Relaxed surfaces of RhSb (Pnma)

Miller indices refer to the conventional cell with roughly a = 6.0 Å, b = 3.9 Å, c = 6.3 Å. A slab's termination, or an adsorbate's site, needn't be the most stable one. Unless it was free, the lattice is the bulk crystal's, which may come from another functional.

A (011) slab (12 Rh and 12 Sb atoms), relaxed in r2SCAN:
24
Lattice="5.9941 0 0 0 7.4868 0 0 0 23.2427" pbc="T T F"
Sb 4.152 0.897 7.179
Sb 4.839 4.641 7.179
Rh 5.961 2.447 8.331
Rh 3.03 6.19 8.331
Rh 3.108 3.086 8.504
Rh 5.883 6.829 8.504
Sb 1.833 0.892 9.304
Sb 1.165 4.635 9.304
Sb 4.725 2.736 10.532
Sb 4.266 6.479 10.532
Rh 0.035 0.646 11.503
Rh 2.962 4.389 11.503
Rh 3.032 1.082 11.74
Rh 5.959 4.826 11.74
Sb 1.269 2.736 12.711
Sb 1.728 6.479 12.711
Sb 4.83 0.836 13.939
Sb 4.162 4.58 13.939
Rh 2.886 2.386 14.739
Rh 0.111 6.129 14.739
Rh 0.033 3.025 14.911
Rh 2.964 6.768 14.911
Sb 1.155 0.831 16.063
Sb 1.842 4.574 16.063

A (011) slab with CO added as an adsorbate (1 C, 1 O, 12 Rh and 12 Sb atoms), relaxed in r2SCAN with the first 14 atoms held:
26
Lattice="5.9941 0 0 0 7.4868 0 0 0 23.2427" pbc="T T F"
Sb 4.152 0.897 5.929
Sb 4.839 4.641 5.929
Rh 5.961 2.447 7.081
Rh 3.03 6.19 7.081
Rh 3.108 3.086 7.254
Rh 5.883 6.829 7.254
Sb 1.833 0.892 8.054
Sb 1.165 4.635 8.054
Sb 4.725 2.736 9.282
Sb 4.266 6.479 9.282
Rh 0.035 0.646 10.253
Rh 2.962 4.389 10.253
Rh 3.032 1.082 10.49
Rh 5.959 4.826 10.49
Sb 1.743 6.475 11.436
Sb 1.259 2.73 11.518
Sb 4.206 4.564 12.648
Sb 4.879 0.831 12.68
Rh 2.91 2.368 13.49
Rh 0.159 6.115 13.475
Rh 3.032 6.76 13.605
Rh 0.004 3.01 13.933
Sb 1.967 4.602 14.827
Sb 1.255 0.706 14.875
C 5.222 3.074 15.649
O 4.82 3.092 16.721

A (011) slab with CO added as an adsorbate (1 C, 1 O, 12 Rh and 12 Sb atoms), relaxed in r2SCAN with the first 14 atoms held:
26
Lattice="5.9941 0 0 0 7.4868 0 0 0 23.2427" pbc="T T F"
Sb 4.152 0.897 5.929
Sb 4.839 4.641 5.929
Rh 5.961 2.447 7.081
Rh 3.03 6.19 7.081
Rh 3.108 3.086 7.254
Rh 5.883 6.829 7.254
Sb 1.833 0.892 8.054
Sb 1.165 4.635 8.054
Sb 4.725 2.736 9.282
Sb 4.266 6.479 9.282
Rh 0.035 0.646 10.253
Rh 2.962 4.389 10.253
Rh 3.032 1.082 10.49
Rh 5.959 4.826 10.49
Sb 1.26 2.73 11.517
Sb 1.729 6.478 11.465
Sb 4.842 0.769 12.639
Sb 4.155 4.585 12.646
Rh 0.104 6.098 13.486
Rh 3.038 2.386 13.7
Rh 2.974 6.739 13.666
Rh 5.919 2.955 13.857
Sb 1.182 0.723 14.905
Sb 1.767 4.618 14.908
C 4.423 2.658 15.237
O 4.339 2.599 16.396
